Relaxed structures: I4122 CdAs2(110) on C2/c SrAl4O7(100)

4 cells of CdAs2(110) on 2 of SrAl4O7(100), with [001] along [010]; the film is strained by −2.1% and −4.2% in the plane and +2.5% along its normal. The learned potential PET-MAD placed the film on the substrate, for up to three pairs of terminations. DFT then relaxed up to 6 Å on each side of the interface, with the rest of the substrate held and the rest of the film rigid, and the same atoms of each slab alone.

The strained slab of I4122 CdAs2(110) alone (64 As and 32 Cd atoms), relaxed in r2SCAN+rVV10:
96
Lattice="0 9.0115 0 -11.0682 0 0 0 0 38.4" pbc="T T F"
Cd -6.96 5.145 8.673
Cd -3.622 1.973 9.572
As -2.28 8.816 9.621
As -0.368 1.303 9.721
As -0.48 5.708 9.694
As -8.109 2.038 9.79
As -2.579 4.51 9.813
As -8.043 7.119 9.84
As -5.88 8.229 9.801
As -5.971 3.145 9.874
Cd -9.774 3.969 10.574
Cd -4.275 6.322 10.687
Cd -9.943 8.608 11.013
As -5.903 4.525 11.93
As -8.081 5.662 11.877
As -0.434 6.725 11.919
As -2.556 7.999 11.918
As -0.366 2.312 11.952
As -8.127 1.212 12.081
As -2.47 3.551 12.069
As -6.036 8.96 12.102
Cd -4.093 1.576 12.56
Cd -1.272 0.599 13.742
Cd -7.024 2.912 13.774
Cd -1.339 5.171 13.829
Cd -7.128 7.246 13.794
As -8.033 0.004 15.612
As -5.925 1.198 15.608
As -2.499 2.256 15.612
As -0.39 3.451 15.608
As -8.033 4.509 15.612
As -5.925 5.704 15.608
As -2.499 6.762 15.612
As -0.39 7.957 15.608
Cd -9.745 1.73 16.642
Cd -4.211 3.983 16.642
Cd -9.745 6.236 16.642
Cd -4.211 8.489 16.642
As -0.374 0.041 17.792
As -2.507 1.159 17.795
As -5.908 2.294 17.792
As -8.041 3.412 17.795
As -0.374 4.547 17.792
As -2.507 5.665 17.795
As -5.908 6.8 17.792
As -8.041 7.918 17.795
Cd -6.977 0.602 19.576
Cd -1.443 2.855 19.576
Cd -6.977 5.108 19.576
Cd -1.443 7.361 19.576
As -2.499 0.004 21.405
As -0.39 1.198 21.401
As -8.033 2.256 21.405
As -5.925 3.451 21.401
As -2.499 4.509 21.405
As -0.39 5.704 21.401
As -8.033 6.762 21.405
As -5.925 7.957 21.401
Cd -4.211 1.73 22.435
Cd -9.745 3.983 22.435
Cd -4.211 6.236 22.435
Cd -9.745 8.489 22.435
As -5.908 0.041 23.585
As -8.041 1.159 23.588
As -0.374 2.294 23.585
As -2.507 3.412 23.588
As -5.908 4.547 23.585
As -8.041 5.665 23.588
As -0.374 6.8 23.585
As -2.507 7.918 23.588
Cd -1.443 0.602 25.369
Cd -6.977 2.855 25.369
Cd -1.443 5.108 25.369
Cd -6.977 7.361 25.369
As -2.515 2.291 27.145
As -0.373 3.415 27.142
As -2.515 6.796 27.145
As -0.373 7.92 27.142
As -8.03 0.001 27.179
As -5.921 1.196 27.172
As -8.03 4.507 27.179
As -5.921 5.702 27.172
Cd -9.602 1.82 28.263
Cd -4.35 3.891 28.276
Cd -9.602 6.326 28.263
Cd -4.35 8.397 28.276
As -0.344 0.096 29.267
As -2.539 1.111 29.274
As -0.344 4.601 29.267
As -2.539 5.617 29.274
As -5.981 2.189 29.393
As -7.969 3.511 29.397
As -5.981 6.694 29.393
As -7.969 8.016 29.397
Cd -1.396 2.838 30.971
Cd -1.396 7.343 30.971
